Relaxed surfaces of Pd8BIn (P-3m1)

Miller indices refer to the conventional cell with roughly a = 5.6 Å, c = 20.9 Å. A slab's termination, or an adsorbate's site, needn't be the most stable one. Unless it was free, the lattice is the bulk crystal's, which may come from another functional.

A (0001) slab (4 B, 4 In and 32 Pd atoms), relaxed in RPBE:
40
Lattice="5.8 0 0 -2.9 5.0229 0 0 0 33.2864" pbc="T T F"
In 2.9 1.674 7.128
Pd 0 1.639 7.205
Pd -1.48 4.203 7.205
Pd 1.48 4.203 7.205
B 0 3.349 8.395
In 0 0 9.644
Pd 2.9 0.02 9.637
Pd 1.468 2.501 9.637
Pd 4.332 2.501 9.637
Pd 1.48 0.855 11.974
Pd 4.32 0.855 11.974
Pd 0 3.349 12.006
Pd 2.9 3.313 11.974
B 0 0 13.209
Pd 0 1.71 14.358
Pd 2.9 1.674 14.385
Pd -1.419 4.168 14.358
Pd 1.419 4.168 14.358
Pd 0 0 16.643
Pd 2.9 0 16.643
Pd -1.45 2.511 16.643
Pd 1.45 2.511 16.643
Pd 1.481 0.855 18.928
Pd 4.319 0.855 18.928
Pd 0 3.349 18.902
Pd 2.9 3.313 18.928
B 0 0 20.077
Pd 0 1.709 21.312
Pd 2.9 1.674 21.28
Pd -1.42 4.168 21.312
Pd 1.42 4.168 21.312
In 0 0 23.642
Pd -1.432 2.522 23.649
Pd 1.432 2.522 23.649
Pd 0 5.003 23.649
B 2.9 1.674 24.892
Pd 1.42 0.82 26.081
Pd 4.38 0.82 26.081
Pd 2.9 3.384 26.081
In 0 3.349 26.158

A (0001) slab with C added as an adsorbate (12 B, 1 C, 12 In and 96 Pd atoms), relaxed in RPBE with the first 66 atoms held:
121
Lattice="0 10.0459 0 -8.7 5.0229 0 0 0 33.2864" pbc="T T F"
In -2.9 1.674 5.878
In -5.8 6.697 5.878
In 0 6.697 5.878
Pd 0 1.639 5.955
Pd -7.28 4.203 5.955
Pd -4.32 4.203 5.955
Pd -1.48 4.203 5.955
Pd -2.9 6.662 5.955
Pd -7.22 9.226 5.955
Pd -4.38 9.226 5.955
Pd -1.42 9.226 5.955
Pd -5.8 11.685 5.955
B -5.8 3.349 7.145
B 0 3.349 7.145
B -2.9 8.372 7.145
In 0 0 8.394
Pd -4.332 2.501 8.387
Pd -1.468 2.501 8.387
Pd -5.8 5.043 8.387
In -2.9 5.023 8.394
Pd 0 5.043 8.387
Pd -7.232 7.524 8.387
Pd -4.368 7.524 8.387
Pd -1.432 7.524 8.387
In -5.8 10.046 8.394
Pd -2.9 10.066 8.387
Pd -7.268 12.547 8.387
Pd -1.48 0.855 10.724
Pd -2.9 3.313 10.724
Pd -7.22 5.878 10.724
Pd -4.38 5.878 10.724
Pd -1.42 5.878 10.724
Pd -5.8 8.336 10.724
Pd 0 8.336 10.724
Pd -7.28 10.901 10.724
Pd -4.32 10.901 10.724
Pd -5.8 3.349 10.756
Pd 0 3.349 10.756
Pd -2.9 8.372 10.756
B 0 0 11.959
B -2.9 5.023 11.959
B -5.8 10.046 11.959
Pd -2.9 1.674 13.135
Pd 0 1.71 13.108
Pd -7.219 4.168 13.108
Pd -4.381 4.168 13.108
Pd -1.419 4.168 13.108
Pd -5.8 6.697 13.135
Pd -2.9 6.733 13.108
Pd 0 6.697 13.135
Pd -7.281 9.191 13.108
Pd -4.319 9.191 13.108
Pd -1.481 9.191 13.108
Pd -5.8 11.756 13.108
Pd 0 0 15.393
Pd -4.35 2.511 15.393
Pd -1.45 2.511 15.393
Pd -5.8 5.023 15.393
Pd -2.9 5.023 15.393
Pd 0 5.023 15.393
Pd -7.25 7.534 15.393
Pd -4.35 7.534 15.393
Pd -1.45 7.534 15.393
Pd -5.8 10.046 15.393
Pd -2.9 10.046 15.393
Pd -7.25 12.557 15.393
Pd -1.479 0.854 17.68
Pd -5.8 3.349 17.654
Pd -2.903 3.314 17.683
Pd 0 3.349 17.654
Pd -7.221 5.877 17.68
Pd -4.378 5.88 17.683
Pd -1.418 5.875 17.683
Pd -5.797 8.337 17.683
Pd 0 8.338 17.68
Pd -2.9 8.372 17.654
Pd -7.282 10.898 17.683
Pd -4.322 10.903 17.683
B 0 0 18.837
B -2.9 5.023 18.836
B -5.8 10.046 18.836
Pd -2.901 1.675 20.036
Pd -5.799 6.698 20.036
Pd 0 6.696 20.036
Pd 0 1.718 20.061
Pd -7.212 4.164 20.061
Pd -4.39 4.184 20.07
Pd -1.429 4.152 20.07
Pd -2.881 6.732 20.07
Pd -7.271 9.175 20.07
Pd -4.31 9.207 20.07
Pd -1.488 9.187 20.061
Pd -5.819 11.755 20.07
In 0 0 22.321
Pd -4.398 2.539 22.361
Pd -1.434 2.486 22.439
Pd -5.83 5.021 22.439
In -2.9 5.023 22.394
Pd 0 4.967 22.361
Pd -7.266 7.509 22.439
Pd -4.302 7.562 22.361
Pd -1.436 7.561 22.439
In -5.8 10.046 22.394
Pd -2.87 10.044 22.439
Pd -7.264 12.584 22.439
B -2.995 1.729 23.612
B 0 6.588 23.612
B -5.705 6.752 23.612
In -5.716 3.3 24.911
Pd -2.867 3.373 24.858
In 0 3.445 24.911
Pd -4.345 5.82 24.858
Pd -1.487 5.876 24.858
In -2.984 8.323 24.911
Pd -5.832 8.396 24.858
Pd -4.355 10.843 24.858
Pd -7.213 10.899 24.858
Pd -1.427 0.824 25.007
Pd -7.273 5.847 25.007
Pd 0 8.398 25.007
C 0 0 25.985

A (0001) slab with C added as an adsorbate (12 B, 1 C, 12 In and 96 Pd atoms), relaxed in RPBE with the first 66 atoms held:
121
Lattice="0 10.0459 0 -8.7 5.0229 0 0 0 33.2864" pbc="T T F"
In -2.9 1.674 5.878
In -5.8 6.697 5.878
In 0 6.697 5.878
Pd 0 1.639 5.955
Pd -7.28 4.203 5.955
Pd -4.32 4.203 5.955
Pd -1.48 4.203 5.955
Pd -2.9 6.662 5.955
Pd -7.22 9.226 5.955
Pd -4.38 9.226 5.955
Pd -1.42 9.226 5.955
Pd -5.8 11.685 5.955
B -5.8 3.349 7.145
B 0 3.349 7.145
B -2.9 8.372 7.145
In 0 0 8.394
Pd -4.332 2.501 8.387
Pd -1.468 2.501 8.387
Pd -5.8 5.043 8.387
In -2.9 5.023 8.394
Pd 0 5.043 8.387
Pd -7.232 7.524 8.387
Pd -4.368 7.524 8.387
Pd -1.432 7.524 8.387
In -5.8 10.046 8.394
Pd -2.9 10.066 8.387
Pd -7.268 12.547 8.387
Pd -1.48 0.855 10.724
Pd -2.9 3.313 10.724
Pd -7.22 5.878 10.724
Pd -4.38 5.878 10.724
Pd -1.42 5.878 10.724
Pd -5.8 8.336 10.724
Pd 0 8.336 10.724
Pd -7.28 10.901 10.724
Pd -4.32 10.901 10.724
Pd -5.8 3.349 10.756
Pd 0 3.349 10.756
Pd -2.9 8.372 10.756
B 0 0 11.959
B -2.9 5.023 11.959
B -5.8 10.046 11.959
Pd -2.9 1.674 13.135
Pd 0 1.71 13.108
Pd -7.219 4.168 13.108
Pd -4.381 4.168 13.108
Pd -1.419 4.168 13.108
Pd -5.8 6.697 13.135
Pd -2.9 6.733 13.108
Pd 0 6.697 13.135
Pd -7.281 9.191 13.108
Pd -4.319 9.191 13.108
Pd -1.481 9.191 13.108
Pd -5.8 11.756 13.108
Pd 0 0 15.393
Pd -4.35 2.511 15.393
Pd -1.45 2.511 15.393
Pd -5.8 5.023 15.393
Pd -2.9 5.023 15.393
Pd 0 5.023 15.393
Pd -7.25 7.534 15.393
Pd -4.35 7.534 15.393
Pd -1.45 7.534 15.393
Pd -5.8 10.046 15.393
Pd -2.9 10.046 15.393
Pd -7.25 12.557 15.393
Pd -5.8 3.348 17.654
Pd -2.896 3.318 17.683
Pd 0 3.349 17.654
Pd -7.221 5.872 17.683
Pd -4.375 5.879 17.683
Pd -1.416 5.88 17.687
Pd -5.804 8.34 17.683
Pd 0 8.332 17.687
Pd -2.9 8.371 17.654
Pd -7.284 10.903 17.687
Pd -4.325 10.902 17.683
Pd -1.479 10.895 17.683
B -2.894 5.026 18.84
B -5.806 10.049 18.84
B 0 10.039 18.84
Pd -2.9 1.674 20.016
Pd -5.8 6.697 20.016
Pd 0 1.716 20.053
Pd -4.386 4.165 20.053
Pd -1.412 4.178 20.078
Pd -2.888 6.734 20.078
Pd 0 6.697 20.079
Pd -7.288 9.201 20.078
Pd -4.314 9.188 20.053
Pd -1.476 9.18 20.078
Pd -5.812 11.757 20.078
Pd -7.224 14.202 20.078
Pd -4.35 2.527 22.383
Pd -1.436 2.504 22.383
Pd -5.787 5.015 22.383
In -2.898 5.024 22.372
Pd -7.264 7.527 22.383
Pd -4.35 7.55 22.383
In -5.802 10.047 22.372
Pd -2.913 10.038 22.383
In 0 10.044 22.372
Pd 0 4.988 22.477
Pd -1.48 7.552 22.477
Pd -7.22 12.575 22.477
B 0 6.697 23.596
B -2.9 1.674 23.651
B -5.8 6.697 23.651
Pd -2.836 3.418 24.806
Pd -7.278 5.77 24.806
Pd -4.258 5.881 24.806
Pd -5.864 8.441 24.806
Pd -1.422 10.793 24.806
Pd -4.442 10.904 24.806
In 0 3.219 24.899
In -5.688 3.413 24.899
In -3.012 8.436 24.899
Pd -1.405 5.886 25.089
Pd 0 8.32 25.089
Pd -7.295 10.909 25.089
C 0 6.697 26.189

A (0001) slab with CH3 added as an adsorbate (12 B, 1 C, 3 H, 12 In and 96 Pd atoms), relaxed in RPBE with the first 66 atoms held:
124
Lattice="0 10.0459 0 -8.7 5.0229 0 0 0 33.2864" pbc="T T F"
In -2.9 1.674 5.878
In -5.8 6.697 5.878
In 0 6.697 5.878
Pd 0 1.639 5.955
Pd -7.28 4.203 5.955
Pd -4.32 4.203 5.955
Pd -1.48 4.203 5.955
Pd -2.9 6.662 5.955
Pd -7.22 9.226 5.955
Pd -4.38 9.226 5.955
Pd -1.42 9.226 5.955
Pd -5.8 11.685 5.955
B -5.8 3.349 7.145
B 0 3.349 7.145
B -2.9 8.372 7.145
In 0 0 8.394
Pd -4.332 2.501 8.387
Pd -1.468 2.501 8.387
Pd -5.8 5.043 8.387
In -2.9 5.023 8.394
Pd 0 5.043 8.387
Pd -7.232 7.524 8.387
Pd -4.368 7.524 8.387
Pd -1.432 7.524 8.387
In -5.8 10.046 8.394
Pd -2.9 10.066 8.387
Pd -7.268 12.547 8.387
Pd -1.48 0.855 10.724
Pd -2.9 3.313 10.724
Pd -7.22 5.878 10.724
Pd -4.38 5.878 10.724
Pd -1.42 5.878 10.724
Pd -5.8 8.336 10.724
Pd 0 8.336 10.724
Pd -7.28 10.901 10.724
Pd -4.32 10.901 10.724
Pd -5.8 3.349 10.756
Pd 0 3.349 10.756
Pd -2.9 8.372 10.756
B 0 0 11.959
B -2.9 5.023 11.959
B -5.8 10.046 11.959
Pd -2.9 1.674 13.135
Pd 0 1.71 13.108
Pd -7.219 4.168 13.108
Pd -4.381 4.168 13.108
Pd -1.419 4.168 13.108
Pd -5.8 6.697 13.135
Pd -2.9 6.733 13.108
Pd 0 6.697 13.135
Pd -7.281 9.191 13.108
Pd -4.319 9.191 13.108
Pd -1.481 9.191 13.108
Pd -5.8 11.756 13.108
Pd 0 0 15.393
Pd -4.35 2.511 15.393
Pd -1.45 2.511 15.393
Pd -5.8 5.023 15.393
Pd -2.9 5.023 15.393
Pd 0 5.023 15.393
Pd -7.25 7.534 15.393
Pd -4.35 7.534 15.393
Pd -1.45 7.534 15.393
Pd -5.8 10.046 15.393
Pd -2.9 10.046 15.393
Pd -7.25 12.557 15.393
Pd -5.797 3.347 17.65
Pd 0 3.351 17.65
Pd -2.902 8.37 17.65
Pd -1.481 0.855 17.675
Pd -2.9 3.316 17.682
Pd -7.219 5.878 17.675
Pd -4.377 5.877 17.682
Pd -1.421 5.876 17.682
Pd -5.799 8.339 17.682
Pd 0 8.335 17.675
Pd -7.278 10.899 17.682
Pd -4.322 10.9 17.682
B 0 0 18.828
B -2.9 5.023 18.84
B -5.8 10.046 18.84
Pd -2.898 1.673 20.022
Pd 0.001 1.714 20.048
Pd -7.214 4.165 20.048
Pd -5.8 6.696 20.022
Pd 0.001 6.698 20.022
Pd -1.484 9.188 20.048
Pd -4.382 4.166 20.067
Pd -1.416 4.167 20.067
Pd -2.9 6.735 20.067
Pd -7.282 9.19 20.067
Pd -4.317 9.189 20.067
Pd -5.799 11.758 20.067
In 0.001 0 22.352
Pd -4.353 2.513 22.392
Pd -1.426 2.511 22.397
Pd -5.811 5.003 22.397
In -2.899 5.022 22.386
Pd 0.001 5.018 22.392
Pd -7.272 7.533 22.397
Pd -4.345 7.536 22.392
Pd -1.46 7.554 22.397
In -5.799 10.045 22.386
Pd -2.887 10.026 22.397
Pd -7.238 12.577 22.397
B -2.891 1.669 23.65
B -5.807 6.692 23.65
B 0.001 6.706 23.65
Pd -1.398 0.807 24.834
In -5.758 3.324 24.845
Pd -2.877 3.385 24.825
In 0.001 3.395 24.846
Pd -7.301 5.83 24.834
Pd -4.328 5.822 24.825
Pd -1.493 5.86 24.825
In -2.94 8.348 24.846
Pd -5.821 8.408 24.825
Pd -4.37 10.845 24.825
Pd -7.206 10.883 24.825
Pd -8.699 13.453 24.834
C -8.699 5.022 26.723
H -0.884 0.51 27.138
H -7.814 5.533 27.138
H 0.001 9.024 27.138
